Relaxed structures: P63/mmc NiAs(10-10) on Pnma YAlO3(110)

5 cells of NiAs(10-10) on 2 of YAlO3(110), with [0001] along [001]; the film is strained by +3.4% and +1.0% in the plane and −2.1% along its normal. The learned potential PET-MAD placed the film on the substrate, for up to three pairs of terminations. DFT then relaxed up to 6 Å on each side of the interface, with the rest of the substrate held and the rest of the film rigid, and the same atoms of each slab alone.

The interface (36 Al, 40 As, 40 Ni, 108 O and 36 Y atoms), relaxed in r2SCAN+rVV10:
260
Lattice="5.168 0 0 0 18.1469 0 0 0 46.08" pbc="T T F"
O 2.383 8.734 7.128
O 2.383 17.808 7.128
Y 2.731 1.771 7.342
Y 2.731 10.845 7.342
O 4.943 1.735 7.517
O 4.943 10.808 7.517
O 3.487 3.882 7.751
O 3.487 12.956 7.751
Al 5.025 3.294 8.533
Al 5.025 12.367 8.533
Al 2.568 7.864 8.578
Al 2.568 16.937 8.578
O 1.556 2.393 9.143
O 1.556 11.466 9.143
Y 0.11 0.488 9.349
O 0.455 4.808 9.341
Y 0.11 9.561 9.349
O 0.455 13.882 9.341
O 3.579 6.697 9.424
O 3.579 15.77 9.424
O 1.068 7.543 9.48
O 1.068 16.616 9.48
O 3.066 0.243 9.598
Y 2.64 4.615 9.631
O 3.066 9.317 9.598
Y 2.64 13.688 9.631
O 4.135 2.613 9.981
O 4.135 11.687 9.981
Al 5.162 6.291 10.403
Al 5.162 15.364 10.403
Al 2.603 1.785 10.649
Al 2.603 10.859 10.649
O 1.098 0.877 11.3
O 1.098 9.95 11.3
Y 2.532 7.928 11.472
Y 2.532 17.002 11.472
O 2.157 3.34 11.57
O 4.089 5.165 11.592
O 1.492 5.938 11.625
O 2.157 12.414 11.57
O 4.089 14.238 11.592
O 1.492 15.011 11.625
O 4.741 7.755 11.697
O 4.741 16.828 11.697
Y 5.124 3.164 11.9
Y 5.124 12.238 11.9
O 3.651 1.126 12.058
O 3.651 10.199 12.058
Al 5.166 0.235 12.716
Al 2.584 4.784 12.681
Al 5.166 9.309 12.716
Al 2.584 13.857 12.681
O 1.518 8.413 13.417
O 1.518 17.486 13.417
Y 0.061 6.433 13.567
Y 0.061 15.507 13.567
O 0.429 1.8 13.701
O 0.429 10.873 13.701
O 3.65 3.608 13.788
O 1.066 4.398 13.793
O 3.65 12.681 13.788
O 1.066 13.472 13.793
O 3.013 6.207 13.881
O 3.013 15.28 13.881
Y 2.645 1.573 14.015
Y 2.645 10.647 14.015
O 4.102 8.667 14.165
O 4.102 17.741 14.165
Al 0 3.227 14.867
Al 2.584 7.763 14.867
Al 0 12.3 14.867
Al 2.584 16.837 14.867
O 1.066 6.86 15.569
O 1.066 15.934 15.569
Y 2.523 4.88 15.719
Y 2.523 13.954 15.719
O 2.155 0.247 15.853
O 4.102 2.055 15.941
O 1.518 2.846 15.946
O 2.155 9.321 15.853
O 4.102 11.129 15.941
O 1.518 11.919 15.946
O 4.739 4.654 16.034
O 4.739 13.727 16.034
Y 5.107 0.02 16.168
Y 5.107 9.094 16.168
O 3.65 7.114 16.318
O 3.65 16.188 16.318
Al 2.584 1.674 17.02
Al 0 6.211 17.02
Al 2.584 10.748 17.02
Al 0 15.284 17.02
O 1.518 5.307 17.722
O 1.518 14.381 17.722
Y 0.061 3.328 17.872
Y 0.061 12.401 17.872
O 0.429 7.768 18.006
O 0.429 16.841 18.006
O 3.65 0.502 18.093
O 1.066 1.293 18.099
O 3.65 9.576 18.093
O 1.066 10.367 18.099
O 3.013 3.101 18.186
O 3.013 12.175 18.186
Y 2.645 7.541 18.32
Y 2.645 16.615 18.32
O 4.102 5.562 18.47
O 4.102 14.635 18.47
Al 0 0.121 19.172
Al 2.584 4.658 19.172
Al 0 9.195 19.172
Al 2.584 13.732 19.172
O 1.066 3.755 19.874
O 1.066 12.828 19.874
Y 2.523 1.775 20.024
Y 2.523 10.848 20.024
O 2.155 6.215 20.158
O 4.102 8.023 20.246
O 2.155 15.289 20.158
O 4.102 17.097 20.246
O 4.739 1.548 20.339
O 1.518 8.814 20.251
O 4.739 10.622 20.339
O 1.518 17.887 20.251
Y 5.107 5.989 20.473
Y 5.107 15.062 20.473
O 3.65 4.009 20.623
O 3.65 13.082 20.623
Al 0 3.097 21.29
Al 2.587 7.645 21.333
Al 5.167 12.192 21.343
Al 2.592 16.699 21.351
O 1.51 2.241 22.02
O 1.51 11.29 21.992
Y 0.042 9.269 22.142
Y 0.053 0.152 22.157
O 0.423 13.749 22.341
O 0.423 4.625 22.368
O 3.688 6.472 22.375
O 1.09 7.236 22.417
O 3.685 15.552 22.391
O 1.103 16.319 22.441
O 3.011 0 22.488
O 3.005 9.091 22.464
Y 2.648 4.491 22.557
Y 2.628 13.563 22.594
O 4.056 2.456 22.687
O 4.063 11.555 22.808
Al 2.608 1.552 23.409
Al 2.536 10.647 23.428
Al 0.023 6.119 23.589
Al 0.004 15.169 23.617
O 1.052 0.788 24.082
O 1.034 9.787 24.075
Y 2.544 7.771 24.34
Y 2.531 16.844 24.41
Y 0.019 2.949 24.486
O 2.238 3.102 24.498
O 4.123 4.904 24.518
O 2.011 12.185 24.469
O 4.041 13.968 24.536
O 1.599 5.683 24.566
O 4.713 7.572 24.596
O 1.583 14.791 24.63
O 4.737 16.687 24.593
Y 4.957 11.952 24.841
O 3.738 0.974 24.914
O 3.631 9.951 24.941
Al 0.133 9.017 25.434
Al 0.086 0.012 25.476
Al 2.666 4.609 25.468
Al 2.567 13.581 25.522
O 1.639 8.386 26.212
O 1.667 17.76 26.213
O 0.301 2.1 26.517
O 0.295 10.525 26.551
Y 2.558 1.588 26.726
O 3.303 12.46 26.689
Y 2.515 10.329 26.874
O 2.859 3.88 26.994
As 0.425 13.893 27.964
As 4.911 6.455 28.058
As 4.739 17.386 28.062
As 0.062 2.562 28.34
As 4.994 10.22 28.416
Ni 3.857 12.426 28.704
Ni 3.623 4.484 28.805
Ni 3.867 15.321 28.988
Ni 1.108 8.181 29.146
Ni 3.745 8.286 29.124
Ni 1.003 4.665 29.205
Ni 1.14 15.844 29.161
Ni 1.117 0.653 29.344
Ni 3.726 1.081 29.266
Ni 1.175 11.912 29.345
As 2.475 6.396 29.846
As 2.316 13.841 29.892
As 2.329 2.784 30.04
As 2.751 17.249 29.95
As 2.357 10.033 30.051
As 4.731 4.657 31.007
As 4.709 11.984 31.03
As 5.039 8.268 31.136
As 4.998 15.524 31.105
As 5.012 1.034 31.259
Ni 1.058 6.398 32.023
Ni 1.056 10.16 32.041
Ni 1.075 13.642 31.996
Ni 1.131 17.336 31.999
Ni 3.63 2.803 32.117
Ni 1.046 2.922 32.069
Ni 3.632 6.492 32.061
Ni 3.664 10.066 32.068
Ni 3.649 13.807 32.12
Ni 3.708 17.342 32.134
As 2.365 1.027 33.059
As 2.365 4.657 33.059
As 2.365 8.286 33.059
As 2.365 11.915 33.059
As 2.365 15.545 33.059
As 4.949 2.842 34.113
As 4.949 6.471 34.113
As 4.949 10.101 34.113
As 4.949 13.73 34.113
As 4.949 17.36 34.113
Ni 1.062 1.026 35.1
Ni 3.666 1.03 35.101
Ni 1.062 4.655 35.1
Ni 3.666 4.66 35.101
Ni 1.062 8.285 35.1
Ni 3.666 8.289 35.101
Ni 1.062 11.914 35.1
Ni 3.666 11.918 35.101
Ni 1.062 15.543 35.1
Ni 3.666 15.548 35.101
As 2.364 2.842 36.012
As 2.364 6.471 36.012
As 2.364 10.101 36.012
As 2.364 13.73 36.012
As 2.364 17.36 36.012
As 4.947 1.026 37.257
As 4.947 4.655 37.257
As 4.947 8.285 37.257
As 4.947 11.914 37.257
As 4.947 15.543 37.257
Ni 1.125 2.838 37.974
Ni 3.599 2.845 37.974
Ni 1.125 6.467 37.974
Ni 3.599 6.474 37.974
Ni 1.125 10.096 37.974
Ni 3.599 10.104 37.974
Ni 1.125 13.726 37.974
Ni 3.599 13.733 37.974
Ni 1.125 17.355 37.974
Ni 3.599 17.362 37.974
As 2.363 1.026 39.005
As 2.363 4.656 39.005
As 2.363 8.285 39.005
As 2.363 11.915 39.005
As 2.363 15.544 39.005

The strained slab of P63/mmc NiAs(10-10) alone (40 As and 40 Ni atoms), relaxed in r2SCAN+rVV10:
80
Lattice="5.168 0 0 0 18.1469 0 0 0 24" pbc="T T F"
As 0.084 13.718 6.53
As 5.084 2.781 6.603
As 5.057 6.491 6.607
As 4.749 10.144 6.56
As 4.738 17.286 6.554
Ni 1.063 0.762 7.631
Ni 3.746 1.101 7.641
Ni 1.028 4.647 7.643
Ni 3.694 4.62 7.632
Ni 3.747 8.192 7.643
Ni 1.068 8.499 7.63
Ni 1.04 11.699 7.635
Ni 3.739 12.202 7.628
Ni 3.741 15.23 7.629
Ni 1.04 15.744 7.632
As 2.283 2.784 8.308
As 2.309 6.488 8.306
As 2.625 10.149 8.328
As 2.114 13.719 8.342
As 2.635 17.282 8.33
As 5.022 1.014 9.591
As 4.905 4.642 9.59
As 5.029 8.268 9.591
As 4.959 11.9 9.593
As 4.964 15.529 9.593
Ni 3.668 2.794 10.519
Ni 1.107 2.857 10.523
Ni 1.109 6.424 10.521
Ni 3.669 6.49 10.52
Ni 1.116 10.106 10.5
Ni 3.682 10.069 10.54
Ni 3.672 13.716 10.486
Ni 1.116 17.326 10.497
Ni 3.682 17.357 10.543
Ni 1.105 13.713 10.552
As 2.393 1.012 11.494
As 2.393 4.641 11.494
As 2.393 8.271 11.494
As 2.393 11.9 11.494
As 2.393 15.529 11.494
As 4.977 2.827 12.549
As 4.977 6.456 12.549
As 4.977 10.085 12.549
As 4.977 13.715 12.549
As 4.977 17.344 12.549
Ni 1.09 1.01 13.536
Ni 3.694 1.015 13.536
Ni 1.09 4.64 13.536
Ni 3.694 4.644 13.536
Ni 1.09 8.269 13.536
Ni 3.694 8.274 13.536
Ni 1.09 11.899 13.536
Ni 3.694 11.903 13.536
Ni 1.09 15.528 13.536
Ni 3.694 15.532 13.536
As 2.392 2.827 14.447
As 2.392 6.456 14.447
As 2.392 10.085 14.447
As 2.392 13.715 14.447
As 2.392 17.344 14.447
As 4.974 1.01 15.692
As 4.974 4.64 15.692
As 4.974 8.269 15.692
As 4.974 11.899 15.692
As 4.974 15.528 15.692
Ni 1.152 2.822 16.41
Ni 3.627 2.829 16.41
Ni 1.152 6.452 16.41
Ni 3.627 6.459 16.41
Ni 1.152 10.081 16.41
Ni 3.627 10.088 16.41
Ni 1.152 13.71 16.41
Ni 3.627 13.717 16.41
Ni 1.152 17.34 16.41
Ni 3.627 17.347 16.41
As 2.391 1.011 17.441
As 2.391 4.641 17.441
As 2.391 8.27 17.441
As 2.391 11.899 17.441
As 2.391 15.529 17.441

The interface (36 Al, 40 As, 40 Ni, 108 O and 36 Y atoms), relaxed in r2SCAN+rVV10:
260
Lattice="5.168 0 0 0 18.1469 0 0 0 44.8" pbc="T T F"
O 2.146 6.541 6.544
O 2.146 15.614 6.544
O 4.183 4.306 6.782
Y 0.045 6.351 6.754
O 4.309 8.33 6.76
O 4.183 13.38 6.782
Y 0.045 15.424 6.754
O 4.309 17.403 6.76
Al 2.788 7.779 7.637
Al 2.788 16.852 7.637
Al 0.048 3.441 7.859
Al 0.048 12.515 7.859
O 1.379 2.341 8.102
O 1.379 11.414 8.102
Y 0.005 0.426 8.426
Y 0.005 9.499 8.426
O 0.608 4.949 8.63
O 0.608 14.022 8.63
O 2.961 0.229 8.746
Y 2.775 4.698 8.664
O 3.736 6.667 8.739
O 1.109 7.567 8.705
O 2.961 9.302 8.746
Y 2.775 13.771 8.664
O 3.736 15.741 8.739
O 1.109 16.641 8.705
O 4.057 2.684 8.989
O 4.057 11.758 8.989
Al 2.515 1.803 9.667
Al 2.515 10.877 9.667
Al 0.07 6.343 9.791
Al 0.07 15.416 9.791
O 1.034 0.924 10.44
O 1.034 9.997 10.44
O 2.125 3.394 10.61
Y 2.522 8.016 10.616
O 2.125 12.467 10.61
Y 2.522 17.09 10.616
O 4.142 5.136 10.806
O 4.142 14.209 10.806
O 1.532 6.013 10.885
O 4.735 7.771 10.926
O 1.532 15.086 10.885
O 4.735 16.845 10.926
Y 5.091 3.11 11.075
Y 5.091 12.184 11.075
O 3.626 1.167 11.181
O 3.626 10.24 11.181
Al 2.582 4.793 11.839
Al 2.582 13.867 11.839
Al 5.161 0.245 11.89
Al 5.161 9.319 11.89
O 1.518 8.413 12.595
O 1.518 17.486 12.595
Y 0.061 6.433 12.745
Y 0.061 15.507 12.745
O 0.429 1.8 12.879
O 0.429 10.873 12.879
O 3.65 3.608 12.967
O 1.066 4.398 12.972
O 3.65 12.681 12.967
O 1.066 13.472 12.972
O 3.013 6.207 13.06
O 3.013 15.28 13.06
Y 2.645 1.573 13.194
Y 2.645 10.647 13.194
O 4.102 8.667 13.344
O 4.102 17.741 13.344
Al 0 3.227 14.046
Al 2.584 7.763 14.046
Al 0 12.3 14.046
Al 2.584 16.837 14.046
O 1.066 6.86 14.748
O 1.066 15.934 14.748
Y 2.523 4.88 14.898
Y 2.523 13.954 14.898
O 2.155 0.247 15.032
O 2.155 9.321 15.032
O 4.102 2.055 15.12
O 1.518 2.846 15.125
O 4.102 11.129 15.12
O 1.518 11.919 15.125
O 4.739 4.654 15.212
O 4.739 13.727 15.212
Y 5.107 0.02 15.346
Y 5.107 9.094 15.346
O 3.65 7.114 15.496
O 3.65 16.188 15.496
Al 2.584 1.674 16.198
Al 0 6.211 16.198
Al 2.584 10.748 16.198
Al 0 15.284 16.198
O 1.518 5.307 16.9
O 1.518 14.381 16.9
Y 0.061 3.328 17.05
Y 0.061 12.401 17.05
O 0.429 7.768 17.184
O 0.429 16.841 17.184
O 3.65 0.502 17.272
O 1.066 1.293 17.277
O 3.65 9.576 17.272
O 1.066 10.367 17.277
O 3.013 3.101 17.365
O 3.013 12.175 17.365
Y 2.645 7.541 17.499
Y 2.645 16.615 17.499
O 4.102 5.562 17.649
O 4.102 14.635 17.649
Al 0 0.121 18.351
Al 2.584 4.658 18.351
Al 0 9.195 18.351
Al 2.584 13.732 18.351
O 1.066 3.755 19.053
O 1.066 12.828 19.053
Y 2.523 1.775 19.203
Y 2.523 10.848 19.203
O 2.155 6.215 19.337
O 2.155 15.289 19.337
O 4.102 8.023 19.425
O 1.518 8.814 19.43
O 4.102 17.097 19.425
O 1.518 17.887 19.43
O 4.739 1.548 19.517
O 4.739 10.622 19.517
Y 5.107 5.989 19.651
Y 5.107 15.062 19.651
O 3.65 4.009 19.801
O 3.65 13.082 19.801
Al 0.01 3.098 20.505
Al 2.583 7.641 20.532
Al 0.008 12.184 20.52
Al 2.583 16.695 20.541
O 1.541 2.181 21.194
O 1.549 11.268 21.209
Y 0.071 0.227 21.311
Y 0.072 9.343 21.332
O 0.432 4.66 21.48
O 3.632 6.442 21.544
O 0.427 13.734 21.475
O 1.021 7.3 21.621
O 3.639 15.487 21.553
O 1.034 16.355 21.581
Y 2.644 4.411 21.739
O 3.028 9.065 21.731
O 3.037 18.101 21.736
Y 2.638 13.475 21.784
O 4.137 2.421 21.941
O 4.153 11.522 21.998
Al 5.132 15.137 22.627
Al 2.645 1.526 22.674
Al 5.092 6.052 22.662
Al 2.647 10.637 22.731
O 1.115 0.66 23.372
O 1.078 9.746 23.411
O 2.169 3.061 23.588
O 4.021 4.787 23.634
Y 2.417 7.786 23.58
O 2.176 12.18 23.641
O 1.5 14.815 23.63
O 1.483 5.758 23.698
Y 2.451 16.812 23.664
O 4.085 13.904 23.783
O 4.624 16.526 23.777
O 4.534 7.377 23.888
Y 5.123 2.871 23.986
Y 5.136 11.946 24.124
O 3.787 0.94 24.186
O 3.774 9.995 24.212
Al 5.153 18.047 24.524
Al 2.388 4.502 24.639
Al 5.118 8.921 24.593
Al 2.459 13.675 24.732
O 1.195 8.061 25.467
O 0.894 4.072 25.589
O 0.98 13.247 25.649
O 1.099 17.233 25.562
Y 0.132 15.208 25.717
O 2.989 15.239 25.697
Y 0.169 6.109 25.803
O 3.205 5.362 25.961
As 3.327 12.171 27.298
As 3.286 1.306 27.373
As 3.388 8.493 27.388
As 3.017 15.691 27.549
As 3.074 4.999 27.753
Ni 1.963 10.37 28.36
Ni 4.448 10.385 28.415
Ni 4.366 17.545 28.378
Ni 1.845 17.692 28.387
Ni 1.885 2.959 28.465
Ni 4.401 3.129 28.516
Ni 1.867 13.901 28.481
Ni 4.412 13.979 28.517
Ni 4.485 6.701 28.623
Ni 1.908 6.843 28.563
As 0.445 1.243 29.186
As 0.558 8.616 29.193
As 0.579 12.134 29.197
As 0.638 4.88 29.302
As 0.584 15.799 29.275
As 3.135 10.358 30.395
As 3.114 17.607 30.39
As 3.113 3.063 30.468
As 3.156 6.744 30.548
As 3.139 13.964 30.475
Ni 1.841 1.259 31.38
Ni 4.442 1.263 31.381
Ni 1.862 4.912 31.414
Ni 4.449 4.885 31.363
Ni 1.864 8.552 31.386
Ni 4.47 8.559 31.382
Ni 1.859 12.159 31.389
Ni 4.461 12.151 31.351
Ni 1.848 15.783 31.381
Ni 4.435 15.805 31.375
As 0.569 3.089 32.362
As 0.569 6.718 32.362
As 0.569 10.348 32.362
As 0.569 13.977 32.362
As 0.569 17.606 32.362
As 3.152 1.274 33.417
As 3.152 4.904 33.417
As 3.152 8.533 33.417
As 3.152 12.162 33.417
As 3.152 15.792 33.417
Ni 1.87 3.092 34.404
Ni 4.434 3.087 34.404
Ni 1.87 6.721 34.404
Ni 4.434 6.717 34.404
Ni 4.434 10.346 34.404
Ni 1.87 10.35 34.404
Ni 1.87 13.98 34.404
Ni 4.434 13.976 34.404
Ni 1.87 17.609 34.404
Ni 4.434 17.605 34.404
As 0.568 1.274 35.316
As 0.568 4.903 35.316
As 0.568 8.533 35.316
As 0.568 12.162 35.316
As 0.568 15.791 35.316
As 3.15 3.087 36.56
As 3.15 6.717 36.56
As 3.15 10.346 36.56
As 3.15 13.976 36.56
As 3.15 17.605 36.56
Ni 1.803 1.277 37.278
Ni 4.496 1.27 37.278
Ni 1.803 4.906 37.278
Ni 4.496 4.899 37.278
Ni 1.803 8.536 37.278
Ni 4.496 8.528 37.278
Ni 1.803 12.165 37.278
Ni 4.496 12.158 37.278
Ni 1.803 15.794 37.278
Ni 4.496 15.787 37.278
As 0.566 3.088 38.309
As 0.566 6.717 38.309
As 0.566 10.347 38.309
As 0.566 13.976 38.309
As 0.566 17.605 38.309
